Relaxed point defects in MgZnSe2 (P-4m2)

Each is one defect in a periodic cell, named by the atoms that it adds and removes. Nearby atoms may have rearranged, and its site needn't be the most stable one. Unless it was free, the lattice is the bulk crystal's, which may come from another functional.

C in place of one Se atom (CMg12Se23Zn12, charge +1, atomic moments summing to 0.5 μB), loosely relaxed in r2SCAN+rVV10:
48
Lattice="-4.0798 -8.1596 -5.8167 4.0798 -8.1596 5.8167 -8.1596 4.0798 5.8167" pbc="T T T"
Zn -2.1 -10.083 -2.869
Zn -6.683 -6.119 -2.616
Se -2.125 -7.966 -1.666
Se -2.029 -4.102 -1.66
Se -6.098 -4.055 -1.596
Se -2.107 -12.173 -1.518
Se -6.149 -8.168 -1.548
Mg -0.14 -8.092 -0.059
Mg -4.009 -4.102 -0.086
Mg -4.153 -12.143 -0.003
Mg -4.086 -8.12 -0.044
Mg -8.139 -4.085 0
Mg -8.124 -8.217 0.083
Mg -0.361 -12.34 0.295
Se 0.026 -1.863 1.443
Se -0.071 -10.142 1.522
Se -4.076 -6.099 1.523
Se -0.046 -6.044 1.495
Se -4.038 -2.078 1.479
Se -4.202 -10.124 1.572
Se -8.169 -6.144 1.567
Se -7.898 -2.166 1.618
Zn -10.244 -1.877 2.437
Zn -6.122 -5.639 2.646
Zn -1.99 -2.025 2.793
Zn -2.117 -10.104 2.87
Zn 1.997 -10.148 2.934
Zn -2.024 -6.052 2.93
Zn 1.949 -6.088 2.928
Zn -6.202 -10.429 3.008
Zn -5.95 -2.096 3.023
Se -6.077 -12.478 4.294
Se -2.102 -8.109 4.286
Se 2.074 -8.1 4.318
Se -2.07 -4.005 4.264
Se -6.061 -0.062 4.349
Se -6.099 -4.105 4.442
Se -6.279 -9.006 5.094
Mg -8.067 -11.879 5.834
Mg -0.007 -8.214 5.753
Mg -8.187 0.1 5.767
Mg -4.018 -4.091 5.894
Mg -3.969 -8.273 5.995
C -7.202 -9.983 6.521
Se -0.084 -6.127 7.236
Se -4.122 -6.155 7.351
Se -4.108 -2.063 7.436
Zn -2.099 -6.274 8.707

C in place of one Se atom (CMg12Se23Zn12, charge +3, atomic moments summing to 0.5 μB), loosely relaxed in r2SCAN+rVV10:
48
Lattice="-4.0798 -8.1596 -5.8167 4.0798 -8.1596 5.8167 -8.1596 4.0798 5.8167" pbc="T T T"
Zn -6.009 -5.92 -2.871
C -4.797 -7.377 -2.425
Se -2.922 -7.836 -2.189
Se -2.142 -12.108 -1.643
Se -2.074 -3.946 -1.57
Se -6.101 -4.022 -1.453
Se -5.923 -8.598 -1.405
Mg -4.061 -12.248 0.032
Mg -8.129 -8.007 -0.021
Mg -4.064 -4.092 0.02
Mg -8.163 -4.016 0.023
Mg -3.974 -8.207 0.224
Se -0.142 -2.122 1.324
Se -4.052 -6.102 1.547
Se -0.052 -6.046 1.496
Se -4.041 -2.051 1.508
Se -8.037 -1.957 1.501
Se -3.999 -10.267 1.602
Se -0.026 -10.306 1.554
Se -8.167 -6.02 1.575
Zn -10.366 -6.154 2.605
Zn -6.119 -10.156 2.832
Zn -2.054 -2.355 2.815
Zn -6.072 -6.095 2.913
Zn -6.01 -1.972 2.918
Zn -2.046 -10.169 3.015
Zn -2.043 -6.198 2.954
Zn -9.811 -1.796 3.006
Se 1.968 -8.026 4.149
Se -6.03 0.082 4.231
Se -6.07 -12.147 4.272
Se -6.013 -8.154 4.253
Se -1.971 -8.166 4.348
Se -2.008 -4.207 4.329
Se -6.153 -4.039 4.268
Mg -8.158 -7.666 5.338
Mg -8.114 -0.069 5.647
Mg -4.014 -8.042 5.835
Mg -4.063 -4.013 5.773
Mg 0.076 -8.142 5.858
Mg -7.74 -4.086 6.179
Se -4.003 -6.012 7.349
Se -4.044 -1.933 7.254
Se 0.18 -6.111 7.389
Zn -6.055 -6.027 8.643
Zn -6.088 -1.895 8.595
Zn -1.926 -6.024 8.694
Mg -4.133 -4.407 11.242

As in place of one Se atom (AsMg12Se23Zn12, charge +1), relaxed in r2SCAN+rVV10:
48
Lattice="-4.0798 -8.1596 -5.8167 4.0798 -8.1596 5.8167 -8.1596 4.0798 5.8167" pbc="T T T"
Se -4.102 -9.285 -4.102
As -4.08 -6.709 -4.086
Zn -2.009 -10.001 -2.773
Zn -6.135 -6.206 -2.833
Se -2.093 -12.213 -1.615
Se -2.118 -4.1 -1.587
Se -6.11 -4.113 -1.529
Se -6.237 -8.108 -1.3
Se -1.95 -8.106 -1.289
Mg -8.13 -4.077 0.024
Mg -4.105 -4.078 0.034
Mg -4.097 -8.116 0.072
Mg -8.277 -8.132 0.162
Se -0.014 -10.441 1.476
Se -4.026 -10.21 1.487
Se -0.047 -6.068 1.505
Se -4.063 -2.019 1.538
Se -8.211 -6.062 1.612
Se -4.135 -6.086 1.588
Se -8.132 -2.044 1.558
Zn -6.045 -10.204 2.83
Zn -2.028 -10.247 2.905
Zn -2.084 -6.083 2.916
Zn -10.16 -2.161 2.943
Zn -6.099 -2.053 2.929
Zn -6.162 -6.118 2.98
Zn -2.119 -1.837 3.012
Se 1.895 -8.206 4.091
Se -5.975 -12.27 4.161
Se -2.034 -8.169 4.234
Se -1.976 -3.991 4.214
Se -6.116 -8.227 4.289
Se -6.098 -4.071 4.342
Se -6.099 0.04 4.28
Mg -8.204 -0.209 5.564
Mg -8.208 -8.347 5.686
Mg -4.051 -8.206 5.792
Mg -0.016 -8.18 5.785
Mg -4 -4.062 5.769
Mg 0.006 -4.09 5.805
Mg -8.051 -4.171 5.963
Se -4.041 -6.134 7.272
Se 0.06 -6.148 7.295
Se -4.074 -2.077 7.37
Zn -6.101 -6.207 8.589
Zn -1.991 -6.147 8.613
Zn -6.159 -2.012 8.646
Mg -4.094 -3.932 11.073

As in place of one Se atom (AsMg12Se23Zn12, charge +3), loosely relaxed in r2SCAN+rVV10:
48
Lattice="-4.0798 -8.1596 -5.8167 4.0798 -8.1596 5.8167 -8.1596 4.0798 5.8167" pbc="T T T"
Zn -2.142 -10.009 -2.903
Zn -6.669 -6.174 -2.729
Zn -2.136 -5.741 -2.501
Se -5.982 -4.154 -1.696
Se -2.148 -12.085 -1.563
Se -6.194 -8.171 -1.557
Se -2.107 -7.963 -1.512
Se -2.011 -3.759 -1.314
Mg -8.054 -4.297 -0.212
Mg -4.176 -8.125 -0.008
Mg -0.138 -7.991 0.121
Mg -4.11 -4.118 0.054
Mg 0.055 -3.963 0.166
Se -8.12 -2.289 1.378
Se -4.158 -10.151 1.531
Se -8.243 -6.17 1.542
Se -4.257 -2.066 1.533
Se -0.023 -10.051 1.627
Se -4.114 -6.143 1.588
Se -0.041 -6.002 1.636
Se -0.086 -1.862 1.587
Zn -6.188 -5.672 2.61
Zn -6.176 -10.489 2.841
Zn -2.139 -10.177 2.875
Zn 2.022 -6.03 2.949
Zn -2.188 -2.047 2.868
Zn -2.067 -6.062 3.009
Zn -6.025 -2.114 3.182
Se -5.955 -12.567 4.043
Se -2.052 -8.17 4.258
Se 2.157 -8.027 4.344
Se -2.133 -4.016 4.303
Se -6.172 -0.034 4.317
Se -6.233 -4.154 4.431
Se -6.291 -8.871 4.845
Mg -8.298 -7.569 5.59
Mg 0.034 -8.276 5.714
Mg -3.973 -8.248 5.843
Mg -0.086 -4.001 5.801
Mg -4.106 -0.076 5.839
Mg -4.106 -4.122 5.87
As -6.491 -10.343 6.816
Se -0.042 -6.184 7.124
Se -4.168 -6.221 7.29
Se -4.129 -2.073 7.381
Zn -2.065 -6.374 8.487
Zn -6.093 -5.942 8.747
Mg -3.825 -4.243 11.413

As in place of one Se atom (AsMg12Se23Zn12, charge +2, atomic moments summing to 0.5 μB), relaxed in r2SCAN+rVV10:
48
Lattice="-4.0798 -8.1596 -5.8167 4.0798 -8.1596 5.8167 -8.1596 4.0798 5.8167" pbc="T T T"
Zn -2.098 -10.074 -2.933
Zn -6.626 -6.101 -2.654
Se -2.223 -12.164 -1.627
Se -6.108 -8.148 -1.567
Se -2.084 -8.052 -1.573
Se -6.082 -4.067 -1.563
Se -1.983 -4.038 -1.546
Mg -0.297 -11.821 -0.16
Mg -4.1 -8.127 -0.007
Mg -0.098 -8.056 0.019
Mg -8.114 -4.114 0.019
Mg -4.014 -4.119 -0.039
Mg -8.088 -8.216 0.05
Se -0.071 -6.037 1.53
Se -4.037 -2.087 1.498
Se -0.007 -1.92 1.478
Se -4.18 -10.144 1.575
Se -0.081 -10.092 1.579
Se -8.161 -6.16 1.571
Se -4.073 -6.117 1.551
Se -7.881 -2.155 1.611
Zn -6.117 -5.614 2.632
Zn -2.023 -2.033 2.843
Zn -6.187 -10.453 2.941
Zn 2.016 -10.183 2.899
Zn -2.141 -10.139 2.921
Zn 1.964 -6.102 2.872
Zn -9.957 -1.928 2.865
Zn -2.041 -6.057 2.975
Zn -5.923 -2.095 3.039
Se 1.927 -8.131 4.224
Se -6.037 -12.47 4.271
Se -2.137 -8.123 4.298
Se -2.086 -4.01 4.291
Se -6.121 -4.104 4.444
Se -6.047 -0.062 4.353
Se -6.283 -8.831 4.917
Mg -0.066 -8.232 5.78
Mg -0.088 -4.003 5.833
Mg -8.125 0.069 5.825
Mg -4.038 -4.101 5.889
Mg -3.989 -8.244 6.003
As -7.371 -10.084 6.726
Se -0.056 -6.139 7.233
Se -4.102 -6.149 7.373
Se -4.104 -2.061 7.416
Zn -2.049 -6.299 8.686
Mg -4.138 -4.157 11.382

As in place of one Se atom (AsMg24Se47Zn24, charge -1), relaxed in r2SCAN+rVV10:
96
Lattice="0 8.1596 11.6335 8.1596 -12.2394 0 8.1596 12.2394 0" pbc="T T T"
Mg 8.155 -8.179 0.024
Mg 4.074 -4.077 0.003
Mg 8.155 -4.068 0.005
Mg 12.236 -4.078 0.002
Mg 4.05 0.028 0.015
Mg 8.151 0.015 0.006
Mg 12.255 0.026 0.015
Mg 16.313 0.015 0.021
Mg 4.055 4.055 0.01
Mg 8.156 4.065 -0.001
Mg 12.258 4.053 0.011
As 8.163 -10.202 1.469
Se 8.158 -6.086 1.521
Se 4.072 -2.036 1.527
Se 8.159 -2.024 1.529
Se 12.244 -2.037 1.526
Se 4.083 2.042 1.548
Se 8.158 2.041 1.541
Se 4.07 6.118 1.521
Se 8.156 6.105 1.522
Se 12.244 6.117 1.524
Se 8.156 10.166 1.523
Se 12.236 2.041 1.551
Zn 1.92 2.043 2.83
Zn 14.403 2.042 2.827
Zn 6.131 -6.139 2.917
Zn 10.185 -6.139 2.915
Zn 6.113 -2.032 2.908
Zn 10.205 -2.034 2.909
Zn 6.108 2.039 2.903
Zn 10.21 2.037 2.9
Zn 6.111 6.114 2.902
Zn 10.202 6.115 2.902
Zn 6.132 10.219 2.92
Zn 10.184 10.22 2.917
Se 6.114 -4.075 4.285
Se 10.194 -4.077 4.286
Se 2.055 0 4.303
Se 6.126 0.004 4.301
Se 10.194 0.003 4.3
Se 14.263 0.002 4.3
Se 2.049 4.081 4.299
Se 6.123 4.079 4.293
Se 10.19 4.077 4.291
Se 14.261 4.078 4.295
Se 6.113 8.153 4.286
Se 10.199 8.155 4.286
Mg 8.153 -8.165 5.778
Mg 8.153 -4.088 5.817
Mg 4.071 -0.003 5.815
Mg 8.159 -0.004 5.829
Mg 12.248 -0.004 5.814
Mg 4.067 4.085 5.8
Mg 8.156 4.093 5.814
Mg 12.243 4.084 5.8
Mg 4.074 8.161 5.813
Mg 8.156 8.172 5.81
Mg 12.236 8.163 5.815
Mg 8.158 12.237 5.783
Se 8.157 -6.138 7.334
Se 8.157 -2.048 7.348
Se 4.077 2.049 7.329
Se 12.239 2.049 7.328
Se 8.158 2.055 7.338
Se 4.09 6.116 7.334
Se 8.156 6.131 7.347
Se 12.221 6.116 7.334
Se 4.069 10.196 7.348
Se 8.159 10.206 7.348
Se 8.159 14.277 7.332
Se 12.247 10.198 7.35
Zn 10.194 -2.044 8.749
Zn 6.11 2.043 8.716
Zn 10.206 2.041 8.716
Zn 2.042 6.117 8.71
Zn 6.114 6.13 8.729
Zn 10.198 6.13 8.73
Zn 14.271 6.114 8.708
Zn 6.114 10.2 8.725
Zn 10.203 10.2 8.727
Zn 6.119 14.273 8.713
Zn 10.198 14.274 8.714
Zn 6.122 -2.046 8.752
Se 6.115 0.022 10.09
Se 10.196 0.02 10.094
Se 2.037 4.074 10.098
Se 6.117 4.086 10.103
Se 10.194 4.084 10.102
Se 14.275 4.073 10.098
Se 2.039 8.134 10.092
Se 14.27 8.13 10.092
Se 6.107 8.164 10.118
Se 10.198 8.164 10.12
Se 6.111 12.241 10.11
Se 10.204 12.241 10.111
Mg 8.156 16.312 11.632

As in place of one Se atom (AsMg24Se47Zn24, atomic moments summing to 0.5 μB), relaxed in r2SCAN+rVV10:
96
Lattice="0 8.1596 11.6335 8.1596 -12.2394 0 8.1596 12.2394 0" pbc="T T T"
Mg 4.077 -4.073 0.003
Mg 8.156 -4.146 0.025
Mg 12.237 -4.078 0.003
Mg 4.078 0.022 0.025
Mg 8.152 -0.012 0.02
Mg 12.228 0.016 0.015
Mg 4.085 4.066 0.021
Mg 8.16 4.097 0.012
Mg 12.233 4.065 0.009
Mg 8.156 8.234 0.019
Se 8.157 -6.241 1.52
Se 8.159 -2.079 1.529
Se 4.075 -2.034 1.528
Se 12.241 -2.036 1.525
Se 8.16 2.044 1.529
Se 12.235 2.044 1.544
Se 4.077 6.121 1.525
Se 12.241 6.118 1.517
Se 8.156 6.163 1.52
Se 8.158 10.322 1.523
Se 4.092 2.045 1.555
As 8.162 -10.199 1.653
Zn 6.112 -6.15 2.908
Zn 10.201 -6.15 2.91
Zn 6.116 -2.037 2.909
Zn 10.202 -2.039 2.907
Zn 2.033 2.048 2.931
Zn 6.131 2.044 2.918
Zn 10.198 2.04 2.904
Zn 14.29 2.039 2.928
Zn 6.119 6.125 2.904
Zn 10.199 6.123 2.897
Zn 6.116 10.236 2.914
Zn 10.2 10.238 2.916
Se 6.121 -4.092 4.27
Se 10.191 -4.092 4.27
Se 2.052 0.005 4.327
Se 6.128 0.001 4.298
Se 10.199 0.002 4.292
Se 14.265 -0.001 4.33
Se 2.054 4.089 4.328
Se 6.128 4.089 4.294
Se 10.189 4.083 4.282
Se 14.257 4.083 4.321
Se 6.129 8.174 4.27
Se 10.183 8.171 4.265
Mg 8.156 -4.091 5.805
Mg 4.091 0.012 5.83
Mg 8.165 0.002 5.818
Mg 12.228 0.008 5.831
Mg 4.095 4.092 5.829
Mg 8.161 4.094 5.82
Mg 12.214 4.081 5.823
Mg 16.313 4.076 5.819
Mg 12.227 8.148 5.793
Mg 4.083 8.152 5.796
Mg 8.157 8.167 5.817
Mg 8.158 12.245 5.828
Se 8.156 -6.121 7.348
Se 8.161 -2.047 7.336
Se 8.163 2.046 7.343
Se 12.212 6.118 7.346
Se 4.098 10.19 7.324
Se 12.218 10.189 7.319
Se 4.073 2.055 7.353
Se 12.245 2.05 7.356
Se 4.096 6.129 7.354
Se 8.155 6.128 7.354
Se 8.157 10.2 7.351
Se 8.158 14.285 7.357
Zn 6.097 -2.046 8.686
Zn 10.22 -2.043 8.691
Zn 10.204 2.046 8.722
Zn 6.117 2.051 8.715
Zn 2.045 6.117 8.716
Zn 10.185 6.123 8.749
Zn 14.264 6.109 8.709
Zn 6.122 10.198 8.734
Zn 10.195 10.197 8.731
Zn 6.126 14.277 8.744
Zn 10.192 14.283 8.742
Zn 6.125 6.126 8.751
Se 6.091 -0.011 10.074
Se 10.232 -0.01 10.08
Se 2.033 4.093 10.116
Se 6.125 4.072 10.118
Se 10.19 4.071 10.119
Se 14.28 4.09 10.113
Se 2.068 8.17 10.085
Se 6.115 8.167 10.127
Se 10.188 8.164 10.124
Se 14.243 8.164 10.079
Se 6.119 12.235 10.12
Se 10.197 12.238 10.113
Mg 8.15 -3.998 11.519
Mg 8.159 -0.081 11.515

Ag in place of one Mg atom (AgMg11Se24Zn12, charge -1), relaxed in r2SCAN+rVV10:
48
Lattice="-4.0798 -8.1596 -5.8167 4.0798 -8.1596 5.8167 -8.1596 4.0798 5.8167" pbc="T T T"
Zn -2.06 -10.22 -2.894
Zn -6.092 -6.099 -2.913
Zn -2.06 -6.096 -2.9
Se -2.026 -12.269 -1.525
Se -6.129 -8.156 -1.523
Se -2.032 -8.154 -1.528
Se -6.124 -4.062 -1.504
Se -2.033 -4.052 -1.517
Mg -4.077 -8.151 -0.022
Mg -0.004 -8.16 -0.004
Mg -8.195 -4.074 -0.011
Mg -4.072 -4.066 0
Mg 0.001 -4.029 0.011
Se -4.062 -10.193 1.497
Se -0.015 -10.211 1.493
Se -8.167 -6.113 1.532
Se -4.078 -6.117 1.522
Se -0.02 -6.109 1.493
Se -8.165 -2.04 1.532
Se -4.076 -2.037 1.539
Se 0.008 -14.233 1.584
Se 0.004 -2.078 1.59
Zn -6.107 -10.225 2.89
Zn -2.033 -10.203 2.902
Zn 2.019 -10.179 2.895
Zn -6.123 -6.125 2.903
Zn -2.03 -6.125 2.906
Zn 2.016 -6.146 2.896
Zn -2.016 -2.057 2.915
Zn -6.122 -2.034 2.906
Se -6.068 -12.241 4.222
Se 1.986 -8.163 4.221
Se -6.118 -8.169 4.274
Se -2.045 -8.164 4.29
Se -6.118 -4.083 4.289
Se -2.048 -4.101 4.311
Se -6.124 0.007 4.284
Mg -8.153 -8.205 5.823
Mg -4.087 -8.169 5.812
Mg 0.031 -8.171 5.794
Mg -4.086 -4.088 5.831
Mg 0.016 -4.095 5.811
Mg -4.087 0.01 5.814
Se -4.081 -6.135 7.334
Se 0.025 -6.138 7.326
Se -4.086 -2.033 7.33
Zn -2.017 -6.102 8.709
Ag -4.083 -4.075 11.619

Ag in place of one Mg atom (AgMg11Se24Zn12, charge +1), relaxed in r2SCAN+rVV10:
48
Lattice="-4.0798 -8.1596 -5.8167 4.0798 -8.1596 5.8167 -8.1596 4.0798 5.8167" pbc="T T T"
Zn -2.058 -10.153 -2.887
Zn -6.112 -6.178 -2.903
Se -2.047 -12.269 -1.559
Se -6.138 -8.173 -1.497
Se -2.028 -8.151 -1.484
Se -6.149 -4.111 -1.546
Se -2.066 -4.074 -1.501
Mg -4.07 -12.242 -0.006
Mg -8.191 -8.117 0.001
Mg -4.085 -8.14 0.008
Mg -8.206 -4.051 0.008
Mg -4.12 -4.088 0.015
Mg -0.013 -4.021 -0.006
Ag -0.002 -0.025 -0.001
Se -0.013 -10.282 1.479
Se -4.034 -10.195 1.501
Se -8.201 -6.089 1.534
Se -4.081 -6.116 1.544
Se 0.021 -6.105 1.532
Se -8.155 -2.012 1.52
Se -4.111 -2.048 1.537
Se 0.09 -14.312 1.598
Se -0.106 -2.023 1.64
Zn -6.081 -10.119 2.831
Zn -2.017 -10.229 2.905
Zn -6.138 -6.079 2.901
Zn -2.026 -6.133 2.901
Zn -6.142 -2.01 2.92
Zn -2.143 -2.075 2.985
Zn -10.124 -2.035 2.968
Se -6.134 -12.133 4.208
Se 2.055 -8.254 4.196
Se -1.97 -8.182 4.263
Se -6.08 -8.131 4.259
Se -6.13 -4.052 4.287
Se -2.047 -4.123 4.315
Se -6.142 0.051 4.289
Mg -8.128 -8.244 5.744
Mg -4.032 -8.157 5.781
Mg 0.056 -8.179 5.835
Mg -8.14 -4.097 5.831
Mg -4.098 -4.077 5.809
Se -4.078 -6.126 7.314
Se 0.016 -6.117 7.343
Se -4.059 -2.019 7.308
Zn -6.139 -6.204 8.646
Zn -2.066 -6.084 8.705
Zn -6.067 -2.065 8.689

Ag in place of one Mg atom (AgMg11Se24Zn12, charge +3), loosely relaxed in r2SCAN+rVV10:
48
Lattice="-4.0798 -8.1596 -5.8167 4.0798 -8.1596 5.8167 -8.1596 4.0798 5.8167" pbc="T T T"
Zn -6.318 -6.204 -2.993
Se -6.145 -8.151 -1.556
Se -6.078 -4.173 -1.634
Se -2.173 -12.066 -1.543
Se -2.036 -8.144 -1.48
Se -2.033 -4.149 -1.458
Mg -8.173 -8.137 -0.004
Mg -4.125 -8.072 -0.008
Ag -11.657 -4.665 0.015
Mg -8.071 -4.089 -0.034
Mg -4.141 -4.124 0.015
Mg 0.026 -8.206 0.063
Mg 0.036 -4.166 0.081
Se -0.559 -14.562 0.904
Se -8.089 -2 1.426
Se -0.031 -10.306 1.526
Se -4.052 -10.108 1.504
Se -8.13 -6.095 1.513
Se -4.069 -2.061 1.501
Se 0.063 -6.194 1.636
Se -4.06 -6.103 1.567
Se -0.075 -2.205 1.75
Zn -6.092 -10.023 2.808
Zn -2.071 -10.244 2.925
Zn -6.092 -6.072 2.921
Zn -2.023 -6.143 2.926
Zn -10.123 -5.983 2.86
Zn -6.088 -2.039 2.883
Zn -2.183 -2.087 3.032
Zn -9.643 -2.09 3.187
Se -5.955 -12.133 4.106
Se -1.93 -8.203 4.266
Se -6.084 -8.111 4.299
Se -2.141 -4.128 4.332
Se -6.178 -4.04 4.28
Se -6.148 -0.012 4.303
Se 2.352 -7.611 4.894
Mg -8.212 -8.122 5.634
Mg -3.99 -8.083 5.747
Mg -4.183 -4.016 5.831
Mg -0.119 -3.975 5.833
Mg -0.03 -8.114 5.938
Se -4.111 -6.079 7.344
Se -0.191 -6.026 7.348
Se -4.095 -1.995 7.377
Zn -6.124 -6.674 8.392
Zn -2.167 -6.149 8.801
Zn -6.061 -1.854 8.787

Ag in place of one Mg atom (AgMg11Se24Zn12, atomic moments summing to 0.7 μB), relaxed in r2SCAN+rVV10:
48
Lattice="-4.0798 -8.1596 -5.8167 4.0798 -8.1596 5.8167 -8.1596 4.0798 5.8167" pbc="T T T"
Zn -2.047 -10.194 -2.894
Zn -6.103 -6.147 -2.902
Se -2.042 -12.276 -1.547
Se -6.134 -8.164 -1.501
Se -2.025 -8.163 -1.507
Se -6.126 -4.095 -1.53
Se -2.05 -4.072 -1.51
Mg -4.076 -8.151 -0.004
Mg -8.19 -4.07 -0.012
Mg -4.095 -4.083 0.01
Mg -0.006 -4.027 -0.002
Ag -0.012 -0.017 -0.004
Se -0.016 -10.263 1.478
Se -4.045 -10.201 1.494
Se -8.18 -6.105 1.526
Se -4.082 -6.122 1.535
Se 0.002 -6.104 1.514
Se -8.149 -2.034 1.519
Se -4.094 -2.046 1.54
Se 0.061 -14.293 1.601
Se -0.056 -2.045 1.626
Zn -6.089 -10.18 2.853
Zn -2.023 -10.221 2.9
Zn -6.134 -6.105 2.904
Zn -2.031 -6.135 2.904
Zn -10.143 -2.036 2.948
Zn -6.131 -2.022 2.918
Zn -2.092 -2.061 2.967
Se -6.097 -12.188 4.222
Se 2.009 -8.223 4.21
Se -6.102 -8.159 4.262
Se -2.012 -8.18 4.274
Se -6.125 -4.07 4.29
Se -2.047 -4.116 4.311
Se -6.133 0.032 4.287
Mg -8.143 -8.24 5.773
Mg -4.061 -8.169 5.791
Mg 0.034 -8.18 5.811
Mg -8.15 -4.094 5.828
Mg -4.092 -4.09 5.82
Mg 0.011 -4.098 5.813
Mg -4.102 0.017 5.82
Se -4.083 -6.138 7.321
Se 0.02 -6.135 7.34
Se -4.073 -2.036 7.319
Zn -6.144 -6.164 8.67
Zn -2.05 -6.088 8.708
Zn -6.101 -2.079 8.703

Ag in place of one Mg atom (AgMg11Se24Zn12, charge +2, atomic moments summing to 0.7 μB), loosely relaxed in r2SCAN+rVV10:
48
Lattice="-4.0798 -8.1596 -5.8167 4.0798 -8.1596 5.8167 -8.1596 4.0798 5.8167" pbc="T T T"
Zn -6.354 -6.194 -3.008
Se -6.153 -8.141 -1.554
Se -6.062 -4.174 -1.634
Se -2.147 -12.048 -1.536
Se -2.029 -8.152 -1.486
Se -2.014 -4.151 -1.452
Mg -8.073 -4.094 -0.058
Mg -8.172 -8.127 0
Mg -4.125 -8.079 -0.018
Ag -11.655 -4.658 0.012
Mg -4.13 -4.122 0.014
Mg 0.034 -8.217 0.063
Mg 0.055 -4.165 0.107
Se -0.59 -14.56 0.918
Se -8.082 -2.006 1.427
Se -0.031 -10.318 1.528
Se -4.064 -10.115 1.492
Se -8.137 -6.08 1.513
Se -4.072 -2.055 1.494
Se 0.062 -6.212 1.637
Se -4.061 -6.108 1.562
Se -0.085 -2.216 1.732
Zn -6.104 -10.046 2.818
Zn -10.161 -6.005 2.843
Zn -2.088 -10.247 2.919
Zn -6.102 -6.075 2.92
Zn -2.026 -6.137 2.936
Zn -6.078 -2.023 2.888
Zn 2.088 -5.917 2.988
Zn -2.172 -2.079 3.022
Zn -9.642 -2.094 3.188
Se -5.935 -12.13 4.113
Se -1.934 -8.208 4.266
Se -6.085 -8.11 4.301
Se -2.129 -4.12 4.337
Se -6.163 -4.038 4.282
Se -6.149 -0.005 4.308
Se 2.345 -7.583 4.893
Mg -8.216 -8.154 5.646
Mg -3.992 -8.086 5.749
Mg -4.165 -4.011 5.838
Mg -0.093 -4 5.829
Mg -0.014 -8.11 5.923
Se -4.111 -6.079 7.347
Se -0.22 -6.045 7.335
Se -4.106 -1.984 7.373
Zn -6.122 -6.668 8.4
Zn -2.153 -6.121 8.813

Sn in place of one Se atom (Mg12Se23SnZn12, charge +2), relaxed in r2SCAN+rVV10:
48
Lattice="-4.0798 -8.1596 -5.8167 4.0798 -8.1596 5.8167 -8.1596 4.0798 5.8167" pbc="T T T"
Zn -2.33 -9.998 -3
Zn -6.644 -6.223 -2.564
Se -2.374 -12.153 -1.777
Se -2.072 -8.031 -1.587
Se -6.106 -4.176 -1.481
Se -6.137 -8.247 -1.447
Se -2.015 -3.975 -1.415
Mg -4.054 -8.191 0.006
Mg -0.098 -8.17 0.03
Mg -4.053 -4.148 0.073
Mg 0.016 -3.953 0.076
Mg -8.109 -8.232 0.187
Mg -8.086 -4.136 0.201
Sn 0.526 -13.471 0.89
Se -0.029 -10.644 1.323
Se -0.16 -1.749 1.395
Se -4.093 -10.243 1.534
Se -0.101 -6.109 1.459
Se -4.043 -6.203 1.585
Se -4.088 -2.114 1.593
Se -7.929 -2.096 1.665
Se -8.132 -6.21 1.804
Zn 1.938 -6.113 2.789
Zn -2.06 -10.354 2.858
Zn -2.058 -2.103 2.913
Zn -10.055 -1.775 2.859
Zn -6.047 -10.33 3.001
Zn -2.008 -6.177 2.986
Zn -5.942 -6.022 2.984
Zn -5.99 -2.083 3.11
Se 1.833 -8.173 4.1
Se -2.001 -8.302 4.221
Se -2.074 -4.124 4.31
Se -6.046 -12.301 4.446
Se -6.02 -8.344 4.529
Mg -8.289 -7.234 4.505
Se -6.106 -4.147 4.491
Se -6.047 -0.024 4.459
Mg -0.027 -8.292 5.829
Mg -4.015 -4.123 5.942
Mg -0.057 -4.119 5.856
Mg -3.857 -8.246 5.955
Se -0.08 -6.202 7.326
Se -4.038 -6.184 7.417
Se -4.035 -2.105 7.497
Zn -6.143 -6.191 8.66
Zn -2.06 -6.191 8.853
Mg -4.279 -3.9 11.319

Sn in place of one Se atom (Mg12Se23SnZn12, charge +4), loosely relaxed in r2SCAN+rVV10:
48
Lattice="-4.0798 -8.1596 -5.8167 4.0798 -8.1596 5.8167 -8.1596 4.0798 5.8167" pbc="T T T"
Zn -2.231 -10.238 -2.934
Zn -6.616 -6.118 -2.567
Se -2.111 -12.278 -1.562
Se -6.171 -8.177 -1.501
Se -6.126 -4.075 -1.477
Se -2.036 -8.281 -1.39
Se -2.066 -4.019 -1.432
Mg -4.155 -8.14 0.038
Mg -8.174 -8.18 0.075
Mg -8.075 -4.149 0.139
Mg -4.111 -4.115 0.08
Mg -0.079 -4.046 0.192
Mg -0.085 -8.187 0.321
Se -0.047 -10.481 1.467
Se -4.057 -10.205 1.491
Se -8.332 -2 1.539
Se -4.045 -6.141 1.588
Se -0.055 -6.086 1.62
Se -4.229 -2.063 1.586
Se -0.145 -1.897 1.573
Se -8.2 -6.171 1.682
Zn -6.095 -10.226 2.718
Zn 1.948 -10.251 2.814
Zn -6.05 -5.833 2.78
Zn -2.076 -10.243 2.88
Zn -2.207 -2.062 2.939
Zn -2.042 -6.121 3.037
Zn -6.036 -2.002 3.168
Zn -9.72 -2.076 3.541
Se 1.886 -8.2 4.179
Se -5.993 -8.25 4.308
Se -1.985 -8.227 4.27
Se -2.089 -4.062 4.318
Se -6.046 -12.125 4.37
Se -6.269 -4.083 4.43
Se -6.207 0.062 4.427
Mg -8.168 -7.049 4.838
Mg -4.102 -4.075 5.825
Mg -0.038 -4.053 5.801
Mg -0.014 -8.211 5.863
Mg -3.902 -8.057 5.851
Sn -6.855 -10.031 6.204
Se -0.054 -6.11 7.319
Se -4.107 -6.082 7.399
Se -4.104 -2.065 7.366
Zn -2.055 -6.284 8.641
Zn -6.128 -2.045 8.695
Mg -4.18 -4.743 11.07
